Relaxed point defects in BaSr3Ti2O8 (Amm2)

Each is one defect in a periodic cell, named by the atoms that it adds and removes. Nearby atoms may have rearranged, and its site needn't be the most stable one. Unless it was free, the lattice is the bulk crystal's, which may come from another functional.

O in place of one Ba atom (Ba5O49Sr18Ti12, charge +2), loosely relaxed in r2SCAN:
84
Lattice="-11.0898 0 0 -5.5449 8.3169 -6.3928 -5.5449 -8.3169 -6.3928" pbc="T T T"
Ti -16.67 -0.007 -12.628
O -16.492 -0.004 -10.758
Ba -13.83 0 -10.849
O -10.573 0.027 -10.556
O -9.169 0.146 -10.407
O -8.785 0.011 -9.107
O -16.634 -2.784 -8.423
O -11.074 -2.77 -8.405
O -16.639 2.769 -8.422
O -11.071 2.755 -8.406
O -8.233 -5.621 -8.281
O -13.788 -5.527 -8.282
O -13.806 -0.004 -8.305
O -13.803 5.527 -8.282
O -8.222 5.611 -8.276
Sr -11.097 -5.608 -8.195
Sr -16.636 -5.491 -8.224
Sr -13.827 -2.815 -8.186
Sr -8.356 -2.782 -8.222
Sr -16.602 -0.003 -8.239
Sr -13.828 2.82 -8.185
Sr -8.356 2.773 -8.215
Sr -16.612 5.484 -8.224
Sr -11.103 5.59 -8.191
Sr -11.157 -0.008 -8.04
O -6.985 -1.331 -6.555
O -15.262 -6.916 -6.482
O -6.984 1.321 -6.546
O -15.261 6.915 -6.459
O -12.423 -6.904 -6.356
O -9.69 -6.927 -6.373
Ti -8.312 -5.568 -6.363
O -15.268 -4.151 -6.422
O -12.431 -4.168 -6.373
O -9.691 -4.178 -6.416
O -6.911 -4.159 -6.402
Ti -16.629 -2.79 -6.439
Ti -11.102 -2.817 -6.372
O -15.275 -1.365 -6.43
O -12.461 -1.387 -6.37
O -9.674 -1.335 -6.446
Ti -13.893 -0.005 -6.407
O -9.675 1.326 -6.441
O -15.274 1.358 -6.425
O -12.46 1.374 -6.367
Ti -16.629 2.785 -6.442
Ti -11.101 2.803 -6.366
O -15.271 4.141 -6.417
O -12.43 4.153 -6.383
O -9.687 4.168 -6.414
O -6.909 4.151 -6.4
Ti -8.309 5.561 -6.362
O -12.41 6.888 -6.359
O -9.686 6.92 -6.37
O -6.83 -6.954 -6.292
Ti -13.862 -5.636 -6.342
Ti -13.86 5.632 -6.291
O -6.825 6.947 -6.281
Ti -8.315 -0.005 -6.093
Sr -5.492 -5.484 -4.555
Sr -5.493 5.482 -4.553
Sr -11.114 -5.576 -4.525
Ba -13.873 -2.753 -4.463
Sr -11.176 -0.007 -4.548
Sr -5.467 -0.003 -4.521
Ba -13.869 2.741 -4.468
Sr -11.11 5.563 -4.522
O -8.287 -5.545 -4.355
O -13.916 -5.438 -4.374
Ba -8.306 -2.827 -4.44
O -11.048 -2.738 -4.405
O -5.575 -2.706 -4.429
O -11.048 2.74 -4.402
O -5.571 2.701 -4.427
Ba -8.301 2.817 -4.445
O -13.896 5.426 -4.384
O -8.287 5.536 -4.353
O -13.884 -0.012 -4.349
O -8.256 -0.007 -4.288
O -11.135 -0.013 -2.068
O -5.542 0.003 -2.005
Sr -2.874 -0.005 -1.788
Sr -8.175 -0.02 -1.721
Ti -11.037 -0.004 -0.245

O in place of one Ba atom (Ba5O49Sr18Ti12, charge -2), relaxed in r2SCAN:
84
Lattice="-11.0898 0 0 -5.5449 8.3169 -6.3928 -5.5449 -8.3169 -6.3928" pbc="T T T"
Ti -16.696 -0.001 -12.687
Ti -11.021 -0.001 -12.698
Ba -13.857 -0.005 -10.872
O -16.54 -0.026 -10.818
O -11.189 -0.031 -10.829
O -8.404 0.694 -9.254
O -16.686 -2.766 -8.429
O -11.018 -2.76 -8.43
O -13.899 -0.017 -8.356
Sr -10.808 0.01 -8.364
O -16.629 2.796 -8.426
O -11.089 2.802 -8.426
O -13.864 -5.559 -8.33
O -8.32 -5.566 -8.33
Sr -8.31 -2.874 -8.259
O -8.28 -0.419 -8.295
Sr -16.849 0.006 -8.334
Sr -8.306 2.878 -8.261
O -13.86 5.526 -8.3
O -8.324 5.56 -8.326
Sr -16.614 -5.606 -8.218
Sr -11.103 -5.605 -8.217
Sr -13.864 -2.812 -8.214
Sr -13.859 2.818 -8.214
Sr -16.615 5.588 -8.22
Sr -11.109 5.589 -8.218
O -15.274 -4.16 -6.459
O -12.448 -4.159 -6.467
O -12.464 -1.387 -6.45
Ti -13.852 -0.007 -6.498
O -9.676 1.344 -6.478
O -6.949 1.347 -6.475
O -12.453 1.366 -6.465
O -15.282 -6.901 -6.407
O -12.437 -6.901 -6.408
O -9.716 -6.928 -6.41
O -6.914 -6.928 -6.417
Ti -8.312 -5.579 -6.378
O -9.716 -4.185 -6.41
O -6.915 -4.187 -6.412
Ti -16.632 -2.789 -6.417
Ti -11.082 -2.784 -6.424
O -15.272 -1.383 -6.437
O -15.269 1.373 -6.448
Ti -16.62 2.786 -6.433
Ti -11.093 2.786 -6.443
O -12.446 4.148 -6.407
O -15.272 4.15 -6.41
O -9.721 4.168 -6.407
O -6.91 4.171 -6.407
Ti -8.312 5.577 -6.389
O -15.282 6.887 -6.408
O -12.437 6.889 -6.406
O -9.715 6.911 -6.411
O -6.917 6.91 -6.421
Ti -13.856 -5.598 -6.312
O -9.724 -1.382 -6.321
O -6.921 -1.39 -6.332
Ti -13.857 5.615 -6.292
Ti -8.307 -0.012 -6.231
Sr -11.153 -0.002 -4.563
Sr -5.476 -0.004 -4.558
Sr -11.154 -5.559 -4.538
Sr -5.475 -5.565 -4.538
Ba -8.313 -2.814 -4.456
Ba -13.854 -2.714 -4.502
Ba -13.855 2.717 -4.5
Ba -8.315 2.796 -4.483
Sr -11.12 5.559 -4.543
Sr -5.505 5.559 -4.544
O -8.318 -5.551 -4.367
O -13.861 -5.357 -4.442
O -11.104 -2.813 -4.393
O -5.528 -2.812 -4.394
O -13.862 0.007 -4.381
O -11.075 2.709 -4.418
O -5.556 2.722 -4.414
O -13.86 5.412 -4.397
O -8.315 5.536 -4.362
O -8.309 0.014 -4.339
O -11.067 -0.012 -2.045
O -5.551 -0.011 -2.044
Sr -2.774 -0.003 -1.808
Sr -8.31 0.004 -1.74

O in place of one Ba atom (Ba5O49Sr18Ti12, charge -4), loosely relaxed in r2SCAN:
84
Lattice="-11.0898 0 0 -5.5449 8.3169 -6.3928 -5.5449 -8.3169 -6.3928" pbc="T T T"
Ti -16.648 0.029 -12.674
Ti -11.109 0.018 -12.686
Ti -19.444 -1.513 -11.594
Ba -13.898 -0.021 -10.863
O -16.544 0.099 -10.8
O -11.328 0.12 -10.831
O -19.697 -0.213 -10.577
O -19.185 -2.951 -10.484
O -11.058 -2.747 -8.47
O -16.686 2.698 -8.452
O -10.94 2.651 -8.477
O -8.357 -5.578 -8.372
O -16.567 -2.767 -8.426
Sr -10.814 -0.046 -8.392
O -13.887 -5.543 -8.318
O -13.96 -0.166 -8.344
Sr -16.731 -0.034 -8.277
Sr -8.283 2.621 -8.312
O -8.368 5.609 -8.349
Sr -16.609 -5.597 -8.239
Sr -11.099 -5.584 -8.237
Sr -13.875 -2.832 -8.214
Sr -13.886 3.068 -8.175
Sr -16.44 5.587 -8.18
Sr -11.293 5.618 -8.182
Sr -8.287 -2.717 -8.149
O -8.216 0.024 -8.144
O -12.421 -6.89 -6.453
O -6.951 -6.931 -6.503
O -12.454 -4.167 -6.465
O -9.732 -4.2 -6.459
O -6.902 -4.206 -6.478
Ti -13.843 0.014 -6.486
O -15.261 1.336 -6.456
O -12.448 1.327 -6.528
Ti -16.626 2.776 -6.453
Ti -11.078 2.755 -6.512
O -12.323 4.057 -6.486
O -9.667 4.107 -6.451
O -6.96 4.131 -6.477
Ti -8.338 5.521 -6.483
O -15.307 -6.915 -6.432
O -9.704 -6.935 -6.444
Ti -8.315 -5.557 -6.443
O -15.261 -4.194 -6.413
Ti -16.588 -2.793 -6.395
Ti -11.117 -2.789 -6.426
O -15.253 -1.414 -6.359
O -12.454 -1.402 -6.436
O -9.723 -1.406 -6.404
O -6.868 -1.421 -6.369
O -15.375 4.075 -6.4
O -9.76 6.875 -6.367
O -6.969 6.911 -6.419
Ti -13.866 -5.656 -6.327
Ti -8.295 0.001 -6.318
O -9.698 1.309 -6.348
O -6.894 1.332 -6.311
O -15.426 6.86 -6.281
O -12.428 6.975 -6.338
Sr -11.123 -5.551 -4.559
Sr -5.516 -5.563 -4.559
Ba -8.318 -2.798 -4.559
Sr -11.109 0.002 -4.57
Ba -13.84 2.821 -4.569
Sr -11.045 5.376 -4.575
Sr -5.696 5.397 -4.577
Ba -13.855 -2.755 -4.483
Sr -5.516 0.004 -4.549
Ba -8.319 2.738 -4.472
O -8.302 -5.558 -4.403
O -13.809 -5.421 -4.421
O -5.539 -2.868 -4.386
O -11.106 -2.824 -4.422
O -13.823 0.017 -4.391
O -11.076 2.723 -4.377
O -5.559 2.764 -4.353
O -8.303 5.489 -4.354
O -8.284 -0.032 -4.285
O -8.346 -2.738 -2.16
O -11.049 -0.061 -2.044
O -5.532 -0.044 -2.045
Sr -8.337 -0.152 -1.806
Sr -2.793 -0.012 -1.842

O in place of one Ba atom (Ba5O49Sr18Ti12, charge +1, atomic moments summing to 0.9 μB), relaxed in r2SCAN:
84
Lattice="-11.0898 0 0 -5.5449 8.3169 -6.3928 -5.5449 -8.3169 -6.3928" pbc="T T T"
Ti -16.669 -0.003 -12.629
O -16.497 -0.002 -10.752
Ba -13.825 -0.001 -10.847
O -10.609 -0.006 -10.562
O -9.206 0.082 -10.448
O -8.799 -0.028 -9.179
O -16.635 -2.789 -8.425
O -11.083 -2.777 -8.396
O -16.636 2.784 -8.424
O -11.079 2.766 -8.4
O -8.228 -5.605 -8.278
O -13.799 -5.53 -8.277
O -13.806 -0.005 -8.306
O -13.8 5.524 -8.277
O -8.223 5.604 -8.276
Sr -11.111 -5.599 -8.187
Sr -16.614 -5.485 -8.221
Sr -13.833 -2.829 -8.185
Sr -8.348 -2.814 -8.229
Sr -16.587 -0.002 -8.238
Sr -13.832 2.825 -8.185
Sr -8.343 2.807 -8.226
Sr -16.61 5.483 -8.221
Sr -11.115 5.596 -8.187
Sr -11.168 -0.007 -8.045
O -6.983 -1.332 -6.566
O -6.981 1.326 -6.56
O -15.266 -6.921 -6.472
O -9.666 -1.336 -6.466
O -9.665 1.328 -6.469
O -15.264 6.918 -6.466
O -12.415 -6.905 -6.351
O -9.685 -6.929 -6.377
Ti -8.311 -5.569 -6.35
O -12.428 -4.167 -6.364
O -9.688 -4.182 -6.407
O -6.908 -4.162 -6.395
O -15.274 -4.15 -6.409
Ti -16.627 -2.791 -6.43
Ti -11.101 -2.819 -6.384
O -15.271 -1.364 -6.434
O -12.458 -1.385 -6.373
Ti -13.89 -0.003 -6.383
O -15.27 1.359 -6.434
O -12.457 1.378 -6.373
Ti -16.626 2.785 -6.428
Ti -11.101 2.811 -6.387
O -15.273 4.145 -6.409
O -12.426 4.159 -6.368
O -9.687 4.176 -6.411
O -6.906 4.157 -6.394
O -12.412 6.898 -6.35
O -9.684 6.924 -6.375
O -6.831 -6.956 -6.289
Ti -13.861 -5.636 -6.29
Ti -13.86 5.632 -6.283
Ti -8.31 5.562 -6.349
O -6.827 6.95 -6.279
Ti -8.31 -0.004 -6.12
Sr -11.179 -0.006 -4.551
Sr -11.107 -5.579 -4.517
Sr -5.501 -5.484 -4.546
Ba -13.862 -2.756 -4.46
Sr -5.465 -0.004 -4.519
Ba -13.862 2.752 -4.461
Sr -5.497 5.478 -4.542
Sr -11.104 5.569 -4.517
O -13.911 -5.451 -4.381
Ba -8.305 -2.828 -4.441
O -11.042 -2.732 -4.401
O -5.567 -2.701 -4.427
O -13.887 -0.002 -4.363
O -11.041 2.723 -4.403
O -5.566 2.693 -4.426
Ba -8.306 2.826 -4.442
O -13.905 5.446 -4.382
O -8.28 -5.548 -4.35
O -8.257 -0.002 -4.306
O -8.283 5.544 -4.348
O -11.144 -0.007 -2.065
O -5.543 -0.002 -2.006
Sr -2.875 -0.004 -1.794
Sr -8.174 -0.008 -1.71
Ti -11.039 -0.003 -0.24

O in place of one Ba atom (Ba5O49Sr18Ti12, charge -1, atomic moments summing to 0.8 μB), loosely relaxed in r2SCAN:
84
Lattice="-11.0898 0 0 -5.5449 8.3169 -6.3928 -5.5449 -8.3169 -6.3928" pbc="T T T"
Ti -16.691 -0.001 -12.674
Ti -11.024 -0.001 -12.682
Ba -13.858 -0.006 -10.874
O -16.537 -0.01 -10.791
O -11.191 -0.012 -10.796
O -8.526 0.58 -9.453
O -8.245 -0.326 -8.489
O -16.639 -2.781 -8.431
O -11.059 -2.77 -8.435
O -16.629 2.771 -8.435
O -11.1 2.79 -8.431
O -13.861 -5.554 -8.31
O -8.316 -5.552 -8.324
O -13.861 -0.011 -8.342
Sr -11.083 -0.004 -8.252
O -13.862 5.541 -8.298
O -8.322 5.537 -8.324
Sr -16.607 -5.612 -8.214
Sr -11.105 -5.616 -8.216
Sr -8.305 -2.876 -8.244
Sr -13.858 -2.829 -8.205
Sr -16.622 -0.023 -8.246
Sr -13.855 2.829 -8.205
Sr -8.32 2.855 -8.245
Sr -16.611 5.594 -8.215
Sr -11.111 5.596 -8.213
O -9.687 -1.359 -6.454
O -6.943 -1.361 -6.457
O -9.676 1.334 -6.526
O -6.952 1.334 -6.516
O -15.28 -6.899 -6.387
O -12.433 -6.898 -6.393
O -9.715 -6.925 -6.405
O -6.911 -6.923 -6.408
Ti -8.311 -5.582 -6.374
O -15.276 -4.162 -6.425
O -12.438 -4.157 -6.439
O -9.713 -4.175 -6.413
O -6.912 -4.176 -6.413
Ti -16.626 -2.806 -6.419
Ti -11.085 -2.803 -6.428
O -15.266 -1.377 -6.438
O -12.449 -1.374 -6.44
Ti -13.855 -0.005 -6.434
O -15.265 1.363 -6.446
O -12.451 1.362 -6.447
Ti -16.627 2.794 -6.435
Ti -11.094 2.8 -6.431
O -15.279 4.147 -6.413
O -12.443 4.151 -6.403
O -9.716 4.157 -6.41
O -6.913 4.16 -6.411
Ti -8.312 5.574 -6.379
O -15.285 6.888 -6.392
O -12.436 6.89 -6.391
O -9.718 6.908 -6.406
O -6.913 6.908 -6.411
Ti -13.853 -5.608 -6.294
Ti -13.858 5.614 -6.283
Ti -8.314 -0.003 -6.209
Sr -11.121 -5.56 -4.538
Sr -5.501 -5.569 -4.533
Ba -8.312 -2.819 -4.471
Ba -13.852 -2.735 -4.497
Sr -11.147 -0.002 -4.542
Sr -5.48 -0.001 -4.544
Ba -13.856 2.731 -4.495
Ba -8.311 2.805 -4.478
Sr -11.116 5.56 -4.536
Sr -5.512 5.561 -4.538
O -8.313 -5.539 -4.366
O -13.84 -5.368 -4.414
O -11.068 -2.729 -4.415
O -5.559 -2.73 -4.416
O -13.86 0 -4.382
O -8.318 0.01 -4.361
O -11.059 2.69 -4.424
O -5.569 2.694 -4.426
O -13.865 5.399 -4.391
O -8.316 5.525 -4.366
O -11.056 -0.009 -2.028
O -5.559 -0.011 -2.033
Sr -2.773 -0.002 -1.789
Sr -8.309 0.002 -1.73

O in place of one Ba atom (Ba5O49Sr18Ti12, charge -3, atomic moments summing to 0.9 μB), loosely relaxed in r2SCAN:
84
Lattice="-11.0898 0 0 -5.5449 8.3169 -6.3928 -5.5449 -8.3169 -6.3928" pbc="T T T"
Ti -16.654 0.026 -12.688
Ti -11.154 0.027 -12.724
Ti -19.472 -1.238 -11.38
Ba -13.924 -0.04 -10.878
O -11.399 0.164 -10.874
O -16.607 0.086 -10.787
O -19.218 -2.788 -10.53
O -9.017 -0.166 -10.053
O -11.114 -2.788 -8.47
O -16.657 2.688 -8.462
O -11.013 2.679 -8.478
O -8.38 -5.536 -8.394
O -16.569 -2.797 -8.437
Sr -10.975 -0.06 -8.38
Sr -8.276 2.533 -8.354
O -8.413 5.647 -8.352
O -13.881 -5.544 -8.329
O -13.868 -0.157 -8.342
Sr -16.6 -0.059 -8.258
O -7.958 -0.058 -8.267
Sr -16.576 -5.58 -8.249
Sr -11.108 -5.581 -8.248
Sr -13.866 -2.841 -8.224
Sr -13.851 3.061 -8.184
Sr -16.389 5.595 -8.165
Sr -11.303 5.608 -8.183
Sr -8.265 -2.717 -8.147
O -6.949 -6.938 -6.583
O -9.709 -6.95 -6.457
Ti -8.317 -5.552 -6.461
O -12.45 -4.163 -6.456
O -9.729 -4.205 -6.463
O -6.897 -4.219 -6.482
O -9.683 -1.408 -6.492
Ti -13.818 0.015 -6.46
O -15.24 1.332 -6.469
O -12.435 1.327 -6.493
O -9.655 1.279 -6.491
Ti -16.615 2.766 -6.489
Ti -11.071 2.759 -6.516
O -12.307 4.068 -6.454
O -9.658 4.092 -6.459
O -6.963 4.12 -6.508
Ti -8.334 5.493 -6.499
O -15.27 -6.954 -6.404
O -12.419 -6.878 -6.446
O -15.258 -4.211 -6.413
Ti -16.578 -2.802 -6.383
Ti -11.115 -2.801 -6.442
O -15.232 -1.423 -6.38
O -12.426 -1.39 -6.41
O -6.898 1.302 -6.353
O -15.378 4.073 -6.414
O -9.803 6.865 -6.367
O -6.939 6.891 -6.445
Ti -13.864 -5.653 -6.333
O -6.857 -1.431 -6.346
Ti -8.287 -0.024 -6.301
O -12.534 7.056 -6.227
O -15.343 6.908 -6.119
Sr -11.115 -5.553 -4.563
Sr -5.518 -5.578 -4.556
Ba -8.314 -2.827 -4.565
Sr -11.096 -0.005 -4.569
Sr -5.482 0.011 -4.559
Ba -13.846 2.855 -4.583
Sr -11.054 5.409 -4.599
Sr -5.673 5.396 -4.59
Ba -13.836 -2.774 -4.482
Ba -8.312 2.738 -4.499
O -8.299 -5.578 -4.436
O -13.797 -5.444 -4.423
O -5.523 -2.865 -4.397
O -11.073 -2.798 -4.433
O -13.837 0.024 -4.386
O -8.333 -0.039 -4.373
O -11.047 2.673 -4.399
O -5.564 2.737 -4.378
O -8.302 5.485 -4.382
O -8.328 -2.715 -2.167
O -10.978 -0.114 -2.02
O -5.597 -0.079 -2.03
Sr -2.827 -0.025 -1.854
Sr -8.327 -0.167 -1.793

O in place of one Sr atom (Ba6O49Sr17Ti12, charge -2), loosely relaxed in r2SCAN:
84
Lattice="-11.0898 0 0 -5.5449 8.3169 -6.3928 -5.5449 -8.3169 -6.3928" pbc="T T T"
Ti -16.634 0.006 -12.618
O -11.088 0.427 -10.915
Ba -19.583 -0.002 -10.756
Ba -13.687 -0.004 -10.751
O -16.637 0.015 -10.721
O -11.084 -0.664 -9.922
O -16.633 -2.793 -8.382
O -16.638 2.803 -8.387
O -11.09 3.016 -8.352
O -13.783 -5.469 -8.29
O -8.387 -5.476 -8.29
O -11.09 -3.068 -8.31
O -14.112 0.026 -8.257
O -8.066 0.022 -8.255
O -13.851 5.592 -8.269
O -8.316 5.587 -8.267
Sr -11.088 -5.604 -8.156
Sr -16.632 -5.464 -8.201
Sr -13.827 -2.764 -8.182
Sr -8.355 -2.766 -8.186
Sr -16.63 0.004 -8.176
Sr -13.869 2.766 -8.175
Sr -8.324 2.764 -8.175
Sr -16.626 5.504 -8.177
Sr -11.084 5.601 -8.157
O -15.248 -6.916 -6.537
O -6.923 -6.919 -6.537
Ti -11.089 2.739 -6.476
Ti -13.864 -5.536 -6.351
Ti -8.314 -5.538 -6.35
O -15.26 -4.169 -6.377
O -6.916 -4.168 -6.377
Ti -11.09 -2.762 -6.45
Ti -5.542 -2.73 -6.358
O -12.495 -1.417 -6.394
O -9.679 -1.417 -6.395
Ti -13.8 -0.004 -6.424
Ti -8.377 -0.003 -6.421
O -12.492 1.42 -6.402
O -9.685 1.418 -6.401
O -15.253 4.175 -6.373
O -6.924 4.174 -6.378
O -15.283 6.948 -6.357
O -6.89 6.948 -6.36
O -12.466 -6.929 -6.336
O -9.71 -6.93 -6.335
O -12.464 -4.189 -6.288
O -9.707 -4.189 -6.289
O -15.273 -1.388 -6.343
O -6.903 -1.39 -6.347
O -15.275 1.396 -6.341
O -6.901 1.398 -6.346
Ti -5.543 2.73 -6.337
O -12.466 4.196 -6.349
O -9.709 4.195 -6.345
Ti -13.862 5.534 -6.324
Ti -8.316 5.535 -6.322
O -12.463 6.937 -6.321
O -9.713 6.936 -6.319
Sr -11.09 -0.014 -4.621
Sr -11.084 -5.503 -4.514
Sr -5.538 -5.425 -4.475
Sr -5.547 -0.001 -4.522
Ba -13.838 2.748 -4.452
Sr -5.546 5.431 -4.474
Sr -11.09 5.49 -4.505
Ba -13.851 -2.755 -4.447
Ba -8.333 -2.75 -4.442
Ba -8.333 2.745 -4.448
O -13.928 -5.563 -4.325
O -8.238 -5.56 -4.328
O -11.091 -2.758 -4.322
O -5.548 -2.776 -4.342
O -13.861 0.001 -4.347
O -8.321 0 -4.347
O -11.088 2.781 -4.347
O -5.542 2.776 -4.349
O -13.868 5.54 -4.325
O -8.313 5.54 -4.325
O -11.084 -0.062 -2.087
O -5.543 -0.012 -2
Sr -8.218 -0.01 -1.789
Sr -2.876 -0.011 -1.787
Ti -11.088 0.008 -0.209

O in place of one Sr atom (Ba6O49Sr17Ti12, charge -4), loosely relaxed in r2SCAN:
84
Lattice="-11.0898 0 0 -5.5449 8.3169 -6.3928 -5.5449 -8.3169 -6.3928" pbc="T T T"
Ba -19.348 -0.012 -10.91
Ba -13.818 -0.021 -10.869
O -16.602 -0.001 -10.717
O -11.041 0.011 -10.665
O -16.664 -2.851 -8.392
O -11.088 -2.833 -8.361
O -16.619 2.775 -8.396
O -11.092 2.776 -8.435
O -13.814 -5.319 -8.269
O -13.818 -0.003 -8.302
O -8.274 0.017 -8.347
O -13.856 5.313 -8.256
O -8.158 5.587 -8.297
Sr -16.6 -5.556 -8.241
Sr -11.068 -5.52 -8.162
O -8.549 -5.27 -8.187
Sr -13.813 -2.775 -8.169
Sr -8.302 -2.763 -8.173
Sr -16.611 0.002 -8.198
Sr -11.075 0.015 -8.163
Sr -13.792 2.734 -8.158
Sr -8.276 2.728 -8.186
Sr -16.576 5.464 -8.161
Sr -11.074 5.515 -8.195
O -15.263 -1.428 -6.511
O -9.631 4.171 -6.542
O -15.258 -6.903 -6.378
O -12.387 -6.89 -6.396
O -6.895 -6.934 -6.445
Ti -13.847 -5.619 -6.417
Ti -8.286 -5.563 -6.353
Ti -16.597 -2.8 -6.407
O -12.452 -1.383 -6.35
O -9.689 -1.397 -6.438
O -6.891 -1.397 -6.423
Ti -8.295 -0.015 -6.365
O -15.241 1.37 -6.43
O -9.681 1.38 -6.417
O -6.872 1.36 -6.414
Ti -16.574 2.753 -6.357
O -12.411 4.142 -6.384
Ti -8.276 5.539 -6.356
Ti -13.815 5.559 -6.382
O -12.379 6.863 -6.405
O -9.681 6.888 -6.36
O -9.686 -6.929 -6.346
O -15.254 -4.173 -6.305
O -12.43 -4.159 -6.309
O -6.904 -4.175 -6.327
Ti -11.059 -2.801 -6.294
Ti -13.83 -0.022 -6.307
O -12.415 1.356 -6.3
Ti -11.038 2.796 -6.33
O -15.25 4.13 -6.329
O -6.879 4.135 -6.34
O -6.87 6.88 -6.26
O -9.736 -4.15 -6.184
O -15.233 6.799 -6.194
Sr -11.073 -5.624 -4.519
Sr -5.523 -5.631 -4.539
O -14.156 -0.163 -4.462
O -8.277 -0.012 -4.479
Sr -5.565 -0.027 -4.498
O -10.852 3.05 -4.486
Sr -5.512 5.533 -4.492
Sr -11.054 5.583 -4.525
Ba -13.848 -2.82 -4.443
Ba -8.284 -2.725 -4.385
Sr -10.984 -0.019 -4.376
Ba -13.8 2.739 -4.373
Ba -8.245 2.703 -4.416
O -13.822 -5.575 -4.331
O -8.276 -5.565 -4.306
O -11.075 -2.683 -4.307
O -5.532 -2.698 -4.336
O -5.52 2.706 -4.334
O -13.73 5.512 -4.306
O -8.314 5.486 -4.322
O -12.313 1.31 -3.085
O -5.321 -0.007 -1.979
Sr -2.647 -0.01 -1.861
O -10.934 -0.411 -1.823
Ti -10.981 -0.082 -0.069
Ti -5.531 -0.015 -0.114

O in place of one Sr atom (Ba6O49Sr17Ti12, charge -1, atomic moments summing to 0.8 μB), loosely relaxed in r2SCAN:
84
Lattice="-11.0898 0 0 -5.5449 8.3169 -6.3928 -5.5449 -8.3169 -6.3928" pbc="T T T"
Ti -16.633 0.004 -12.676
Ba -19.46 0.003 -10.792
Ba -13.798 0.001 -10.795
O -16.632 0.01 -10.743
O -11.082 0.413 -10.529
O -11.101 -0.634 -9.689
O -16.633 -2.794 -8.39
O -16.629 2.793 -8.39
O -11.087 3.031 -8.36
O -13.86 -5.57 -8.273
O -8.32 -5.562 -8.275
O -11.092 -3.077 -8.335
O -14.104 0.023 -8.271
O -8.071 0.022 -8.271
O -13.902 5.622 -8.266
O -8.277 5.621 -8.266
Sr -11.088 -5.595 -8.164
Sr -16.632 -5.45 -8.199
Sr -13.835 -2.763 -8.192
Sr -8.347 -2.764 -8.191
Sr -16.633 0.001 -8.174
Sr -13.852 2.755 -8.184
Sr -8.323 2.755 -8.186
Sr -16.637 5.469 -8.205
Sr -11.092 5.596 -8.164
Ti -11.089 -2.752 -6.469
Ti -11.089 2.734 -6.48
O -15.291 -6.95 -6.412
O -6.889 -6.952 -6.424
O -15.259 -4.167 -6.378
O -6.915 -4.168 -6.38
Ti -5.544 -2.726 -6.366
O -15.266 -1.39 -6.353
O -12.495 -1.423 -6.416
O -9.681 -1.424 -6.414
O -6.909 -1.39 -6.355
Ti -13.804 -0.003 -6.431
Ti -8.373 -0.003 -6.432
O -12.493 1.423 -6.407
O -9.683 1.423 -6.408
Ti -5.544 2.727 -6.36
O -15.261 4.18 -6.381
O -12.475 4.204 -6.366
O -9.701 4.205 -6.368
O -6.916 4.179 -6.38
O -12.467 -6.929 -6.343
O -9.711 -6.927 -6.343
Ti -13.864 -5.528 -6.339
Ti -8.311 -5.529 -6.34
O -12.476 -4.202 -6.326
O -9.7 -4.201 -6.322
O -15.271 1.397 -6.343
O -6.905 1.397 -6.343
Ti -13.863 5.531 -6.332
Ti -8.314 5.531 -6.333
O -12.461 6.934 -6.339
O -9.714 6.936 -6.341
O -15.3 6.968 -6.323
O -6.872 6.966 -6.323
Sr -11.089 -0.013 -4.658
Sr -5.543 -0.007 -4.551
Sr -11.093 -5.496 -4.518
Sr -5.547 -5.403 -4.497
Sr -5.542 5.418 -4.491
Sr -11.084 5.49 -4.527
O -11.083 -2.771 -4.365
Ba -13.829 -2.737 -4.436
Ba -8.332 -2.737 -4.44
O -13.85 0.009 -4.359
O -8.329 0.009 -4.36
Ba -13.835 2.756 -4.444
O -11.092 2.786 -4.369
Ba -8.347 2.756 -4.442
O -5.546 2.806 -4.352
O -13.921 -5.556 -4.324
O -8.261 -5.559 -4.325
O -5.54 -2.79 -4.347
O -13.877 5.554 -4.326
O -8.298 5.554 -4.327
O -11.08 -0.044 -2.106
O -5.539 -0.002 -2.006
Sr -8.206 -0.003 -1.804
Sr -2.877 -0.004 -1.804
Ti -11.089 0.007 -0.289
